Relaxed surfaces of Th5Mn2Ni2N9 (Immm)

Miller indices refer to the conventional cell with roughly a = 3.8 Å, b = 3.5 Å, c = 36.2 Å. A slab's termination, or an adsorbate's site, needn't be the most stable one. Unless it was free, the lattice is the bulk crystal's, which may come from another functional.

A (001) slab (4 Mn, 18 N, 4 Ni and 10 Th atoms), relaxed in r2SCAN+rVV10:
36
Lattice="3.4445 0 0 0 7.7542 0 0 0 31.3621" pbc="T T F"
N 0 3.877 7.846
N 0 7.753 7.845
Th 1.722 1.939 8.101
Th 1.722 5.815 8.101
Ni 0 0 9.834
N 0 1.938 9.806
Ni 0 3.877 9.834
N 0 5.816 9.806
N 0 0 11.785
Th 1.722 1.938 11.78
N 0 3.877 11.785
Th 1.722 5.816 11.78
Mn 0 0 13.73
N 0 1.939 13.735
Mn 0 3.877 13.73
N 0 5.816 13.735
N 0 0 15.681
Th 1.722 1.939 15.681
N 0 3.877 15.681
Th 1.722 5.816 15.681
Mn 0 0 17.632
N 0 1.939 17.627
Mn 0 3.877 17.632
N 0 5.816 17.627
N 0 0 19.577
Th 1.722 1.939 19.583
N 0 3.877 19.577
Th 1.722 5.815 19.583
Ni 0 0 21.528
Ni 0 3.877 21.529
N 0 1.939 21.556
N 0 5.816 21.556
Th 1.722 1.939 23.261
Th 1.722 5.816 23.261
N 0 0 23.517
N 0 3.878 23.517

A (019) slab (16 Mn, 72 N, 16 Ni and 40 Th atoms, net moment 2.3 μB), relaxed in r2SCAN+rVV10:
144
Lattice="7.7542 0 0 -1.9385 23.6568 0 0 0 26.124" pbc="T T F"
N 1.939 2.327 8.167
N 5.817 2.327 8.166
N 3.877 10.35 8.273
N 0 10.376 8.273
N 3.877 15.448 8.288
Th -0.001 1.268 8.761
Th 3.876 1.268 8.758
N 1.938 6.675 9.128
N 5.815 6.675 9.128
Th 1.932 9.535 9.055
Th 5.823 9.535 9.055
N 1.941 22.102 9.072
N 5.816 22.103 9.078
Mn 3.877 11.942 9.223
Mn 0 11.985 9.213
Th 2.036 14.64 9.231
Th 5.719 14.639 9.231
Mn 3.878 17.121 9.173
Ni 0.003 22.454 9.225
Ni 3.876 22.451 9.226
Th 1.939 4.398 9.288
Th 5.814 4.398 9.288
Ni 0 6.901 9.282
Ni 3.877 6.903 9.28
N 1.944 12.072 9.323
N 5.811 12.071 9.323
Mn 0 17.19 9.318
N 1.92 17.164 9.271
N 5.835 17.163 9.27
Th 1.946 19.794 9.3
Th 5.808 19.797 9.3
N 3.878 18.828 10.316
N -0.001 3.097 10.377
N 3.877 3.091 10.376
N -0.001 18.886 10.358
N 1.937 0.297 10.523
N 5.819 0.297 10.521
N 0 13.571 10.486
N 3.877 13.566 10.513
N 0 8.269 10.61
N 3.877 8.269 10.614
Th 1.938 22.663 11.516
Th 5.817 22.664 11.517
N 1.935 4.632 11.706
N 5.818 4.633 11.706
Th 1.944 7.244 11.687
Th 5.809 7.244 11.687
N 1.938 9.828 11.737
Mn 3.877 9.83 11.749
N 5.816 9.829 11.737
Mn 0 15.05 11.72
N 1.939 20.145 11.688
N 5.816 20.148 11.689
Ni 0 20.245 11.732
Ni 3.877 20.23 11.723
Ni 0 4.584 11.757
Ni 3.877 4.583 11.771
Mn 0 9.817 11.761
Th 1.928 12.391 11.774
Th 5.826 12.391 11.774
N 1.942 15.024 11.764
Mn 3.878 15.032 11.79
N 5.813 15.025 11.764
Th 1.952 17.561 11.841
Th 5.803 17.562 11.84
Th 1.941 2.193 11.934
Th 5.813 2.192 11.934
N 0 16.55 13.034
N 3.877 16.553 13.047
N 3.877 0.85 13.06
N 0 0.858 13.074
N 0 6.016 13.077
N 3.877 6.018 13.089
N 0 11.28 13.065
N 3.877 11.288 13.059
N 0 21.719 13.064
N 3.877 21.71 13.05
Th 1.936 20.376 14.19
Th 5.818 20.376 14.19
Th 1.925 5.007 14.283
Th 5.828 5.006 14.284
Mn 0 7.536 14.334
Ni 0 2.339 14.401
Ni 3.877 2.323 14.392
N 1.938 2.423 14.436
N 5.815 2.42 14.435
N 1.935 7.544 14.36
Mn 3.877 7.518 14.404
N 5.819 7.544 14.36
Th 1.949 10.178 14.35
Th 5.805 10.178 14.35
Mn 0 12.739 14.375
N 1.939 12.74 14.387
N 5.816 12.74 14.387
Mn 3.877 12.752 14.363
Th 1.933 15.324 14.437
Th 5.822 15.325 14.437
N 1.942 17.937 14.418
N 5.813 17.936 14.418
Ni 0 17.986 14.353
Ni 3.878 17.984 14.367
Th 0 23.562 14.608
Th 3.876 23.561 14.607
N 0 14.3 15.51
N 3.878 14.299 15.514
N 0 9.002 15.611
N 3.877 8.998 15.638
N 1.94 22.272 15.601
N 5.813 22.272 15.603
N 0 19.477 15.748
N 3.878 19.471 15.747
N -0.001 3.74 15.808
N 3.878 3.683 15.766
Th 1.931 2.775 16.824
Th 5.823 2.772 16.824
Mn 3.877 5.379 16.806
N 1.933 10.497 16.801
N 5.821 10.497 16.801
Ni 0 15.665 16.844
Ni 3.877 15.667 16.842
Th 1.938 18.17 16.836
Th 5.818 18.17 16.836
Ni 0.001 0.117 16.898
Ni 3.874 0.115 16.899
N 1.957 5.405 16.853
N 5.796 5.406 16.854
Th 1.841 7.929 16.893
Th 5.913 7.929 16.893
Mn 0 10.627 16.901
Mn 3.877 10.583 16.911
N 5.816 0.466 17.046
Mn -0.001 5.448 16.951
N 1.939 15.893 16.996
N 5.817 15.893 16.996
N 1.937 0.467 17.052
Th 1.945 13.033 17.069
Th 5.809 13.033 17.069
Th 0.001 21.301 17.365
Th 3.878 21.301 17.363
N 0 7.121 17.836
N 0 12.219 17.851
N 3.877 12.192 17.851
N 1.938 20.241 17.957
N 5.814 20.241 17.958

A (110) slab (16 Mn, 72 N, 16 Ni and 40 Th atoms), relaxed in r2SCAN+rVV10:
144
Lattice="10.3723 0 0 -2.5931 17.8715 0 0 0 25.9215" pbc="T T F"
N -1.382 12.06 8.14
N 3.805 12.06 8.14
N 1.064 1.978 8.194
N 6.25 1.978 8.194
Th 2.983 10.232 9.029
Th 8.17 10.233 9.03
Th 0.3 0.114 9.111
Th 5.487 0.114 9.111
Mn 2.735 1.962 9.096
Mn 7.921 1.962 9.096
Th 0.319 3.842 9.142
Th 5.505 3.842 9.142
Ni 0.214 12.028 9.142
Ni 5.4 12.028 9.142
Th 2.934 13.842 9.114
Th 8.12 13.842 9.114
Ni 2.765 5.824 9.22
Ni 7.953 5.824 9.219
Th 0.411 7.589 9.154
Th 5.597 7.589 9.154
N 2.791 7.801 9.193
N 7.978 7.801 9.193
N 0.268 9.915 9.227
N 5.454 9.915 9.228
N 0.238 13.97 9.232
N 5.424 13.97 9.232
Mn 0.254 15.917 9.197
Mn 5.44 15.916 9.197
N 0.14 17.857 9.156
N 5.326 17.857 9.156
N 2.766 3.927 9.261
N 7.953 3.927 9.261
N 1.794 12.01 10.328
N 6.98 12.011 10.328
N 4.318 1.923 10.383
N 9.504 1.923 10.383
N -0.77 5.898 10.398
N 4.416 5.898 10.398
N 1.776 15.96 10.406
N 6.962 15.96 10.405
N 0.625 0.007 11.647
N 5.811 0.007 11.647
N 0.563 3.909 11.633
N 5.749 3.909 11.633
N 0.634 7.864 11.605
N 5.82 7.864 11.605
N 3.207 10.009 11.64
N 8.393 10.009 11.64
Th 0.625 10.317 11.637
Th 5.811 10.317 11.637
N -1.988 13.946 11.6
N 3.198 13.946 11.6
Mn -1.954 15.923 11.627
Mn 3.233 15.923 11.627
Th 3.198 0.008 11.665
Th 8.385 0.008 11.665
Mn 0.607 1.953 11.679
Mn 5.793 1.953 11.679
Th 3.188 3.906 11.676
Th 8.374 3.906 11.676
Ni 0.635 5.853 11.664
Ni 5.821 5.853 11.664
Th 3.207 7.557 11.663
Th 8.393 7.557 11.663
Ni 3.198 12.007 11.658
Ni 8.384 12.007 11.658
Th 0.625 13.967 11.663
Th 5.812 13.967 11.663
N -0.551 12.059 12.924
N 4.635 12.06 12.924
N -0.522 15.905 12.949
N 4.664 15.905 12.949
N 2.049 1.966 12.972
N 7.235 1.966 12.972
N 2.078 5.812 12.998
N 7.264 5.812 12.998
Th -1.661 13.966 14.245
Th 3.525 13.966 14.245
Mn 0.92 15.918 14.242
Mn 6.106 15.918 14.242
Mn 3.481 1.948 14.295
Mn 8.667 1.948 14.295
Th 0.901 3.904 14.258
N 3.515 3.925 14.321
Th 6.088 3.904 14.258
N 8.701 3.925 14.322
Ni 3.515 5.864 14.263
Ni 8.701 5.864 14.263
Th 0.902 7.555 14.285
Th 6.088 7.555 14.285
N 3.506 7.862 14.282
N 8.692 7.862 14.282
N 0.893 10.007 14.317
N 6.079 10.007 14.317
Th 3.506 10.314 14.259
Th 8.692 10.314 14.259
Ni 0.892 12.018 14.258
Ni 6.079 12.018 14.258
N 0.964 13.962 14.288
N 6.151 13.962 14.288
Th -1.672 17.863 14.256
N 0.902 17.864 14.275
Th 3.515 17.863 14.256
N 6.088 17.864 14.275
N -0.249 1.912 15.516
N 4.937 1.912 15.516
N 2.297 11.974 15.523
N 7.483 11.973 15.524
N 2.396 15.949 15.539
N 7.582 15.949 15.539
N -0.267 5.861 15.594
N 4.92 5.861 15.594
Mn 1.273 1.955 16.724
Mn 6.459 1.955 16.724
N 1.289 3.902 16.69
N 6.475 3.902 16.69
N 1.259 7.956 16.694
N 6.445 7.956 16.694
N -1.264 10.07 16.729
N 3.922 10.07 16.729
Ni -1.238 12.047 16.701
Ni 3.947 12.047 16.702
N -1.24 13.944 16.66
N 3.946 13.944 16.66
N 1.387 0.014 16.766
N 6.573 0.014 16.766
Th 3.779 4.03 16.808
Th 8.965 4.03 16.808
Ni 1.313 5.844 16.78
Ni 6.499 5.844 16.779
Th 1.116 10.283 16.767
Th 6.302 10.283 16.767
Th 1.208 14.03 16.779
Th 6.394 14.03 16.779
Mn -1.208 15.91 16.825
Mn 3.978 15.91 16.825
Th 1.226 17.758 16.811
Th 6.413 17.758 16.811
Th 3.73 7.639 16.892
Th 8.916 7.639 16.892
N 0.463 15.894 17.728
N 5.649 15.894 17.728
N 2.909 5.811 17.781
N 8.095 5.811 17.782

A (017) slab (16 Mn, 72 N, 16 Ni and 40 Th atoms, net moment 4.5 μB), relaxed in r2SCAN+rVV10:
144
Lattice="7.7542 0 0 -1.9385 21.5576 0 0 0 27.1506" pbc="T T F"
Th 1.938 12.913 7.942
Th 5.818 12.916 7.945
N 3.877 3.546 8.294
Ni 0.001 10.414 8.379
Ni 3.879 10.416 8.379
N 1.939 10.496 8.405
N 5.818 10.496 8.405
Th 1.947 8.043 8.748
Th 5.808 8.043 8.749
Mn 3.877 5.327 8.934
N 1.939 20.028 8.934
N 5.815 20.056 8.938
N 1.919 5.402 9.006
N 5.835 5.402 9.006
Mn 0 5.427 9.066
N 0.001 12.469 9.163
N 3.879 12.466 9.161
Th 2.035 2.845 9.323
Th 5.718 2.845 9.323
N 1.938 14.746 9.254
N 5.816 14.752 9.257
Mn 0 0.203 9.628
Mn 3.877 0.162 9.643
N 1.944 0.338 9.743
N 5.809 0.338 9.743
Th -0.003 19.269 9.831
Th 3.881 19.27 9.832
N 0 7.212 9.94
N 3.878 7.16 9.89
Ni 1.938 16.633 10.274
Ni 5.815 16.632 10.276
N -0.002 16.786 10.422
N 3.878 16.783 10.425
Th 3.876 14.449 10.617
Th 0.002 14.45 10.618
N 0 1.929 10.722
N 3.877 1.939 10.732
Th 1.938 11.092 10.736
Th 5.818 11.093 10.736
N 1.939 8.645 11.083
N 5.817 8.645 11.085
Ni 0 8.77 11.075
Ni 3.878 8.755 11.065
Th 1.952 6.065 11.523
Th 5.801 6.066 11.523
N 1.939 18.226 11.466
N 5.816 18.221 11.466
N 1.942 3.541 11.75
N 5.812 3.541 11.75
Mn 0 3.56 11.73
Mn 3.877 3.553 11.802
Th 1.928 0.931 12.135
Th 5.826 0.931 12.135
N 1.94 13.041 12.118
N 5.815 13.044 12.118
N 0 10.433 12.219
N 3.879 10.42 12.213
Mn 1.938 19.939 12.435
N -0.001 19.951 12.434
N 3.877 19.951 12.434
Mn 5.816 19.926 12.451
N 0 5.213 12.827
N 3.877 5.216 12.845
Th 0.006 17.39 12.755
Th 3.87 17.39 12.756
N -0.002 14.826 13.135
N 3.879 14.823 13.136
Ni 1.938 14.74 13.218
Ni 5.815 14.739 13.205
N 3.877 0.004 13.574
Th 1.938 9.109 13.552
Th 5.817 9.11 13.553
Th 0 12.449 13.598
Th 3.876 12.447 13.598
N -1.939 21.553 13.577
Ni 0 6.817 13.933
Ni 3.878 6.819 13.946
N 1.941 6.732 14.016
N 5.814 6.734 14.015
N 1.939 16.344 14.323
N 5.815 16.342 14.306
Th 1.933 4.167 14.395
Th 5.823 4.168 14.395
Mn 0 1.618 14.715
N 1.939 1.606 14.716
Mn 3.877 1.631 14.7
N 5.815 1.607 14.716
N 1.939 11.124 14.932
N 5.814 11.138 14.937
N -0.001 8.517 15.032
N 3.878 8.514 15.032
Th 0.011 20.627 15.016
Th 3.867 20.627 15.016
Mn 5.816 18.005 15.349
N -0.004 18.017 15.401
Mn 1.939 17.997 15.421
N 3.881 18.017 15.401
Th -0.014 15.492 15.627
Th 3.892 15.492 15.627
N 0 3.332 15.685
N 3.877 3.337 15.685
Ni 1.938 12.788 16.075
Ni 5.815 12.803 16.086
N 0 12.912 16.068
N 3.876 12.912 16.066
Th 0.001 10.465 16.415
Th 3.875 10.464 16.415
N 1.939 19.628 16.429
N 5.816 19.618 16.419
Th 1.937 7.107 16.533
Th 5.817 7.108 16.533
N 1.941 4.772 16.728
N 5.815 4.774 16.726
Ni 0 4.924 16.877
Ni 3.878 4.926 16.875
N 1.938 14.346 17.21
Th 1.942 2.288 17.319
Th 5.812 2.288 17.319
N 5.815 14.398 17.261
N -0.006 21.219 17.408
N 3.884 21.219 17.408
Mn 1.939 21.354 17.523
Mn 5.816 21.395 17.508
Th -0.097 18.713 17.828
Th 3.974 18.713 17.828
N 0.001 6.811 17.896
N 3.877 6.806 17.893
N 1.938 9.088 17.987
N 5.814 9.091 17.99
Mn 1.939 16.131 18.085
N 0.019 16.155 18.145
N 3.858 16.155 18.144
N 0 1.53 18.217
N 3.878 1.502 18.212
Mn 5.816 16.231 18.216
Th -0.008 13.515 18.403
Th 3.884 13.515 18.402
N 0 11.062 18.746
N 3.875 11.061 18.745
Ni 1.938 11.143 18.771
Ni 5.814 11.141 18.771
N 5.816 18.011 18.856
Th 0.001 8.645 19.209
Th 3.875 8.642 19.206
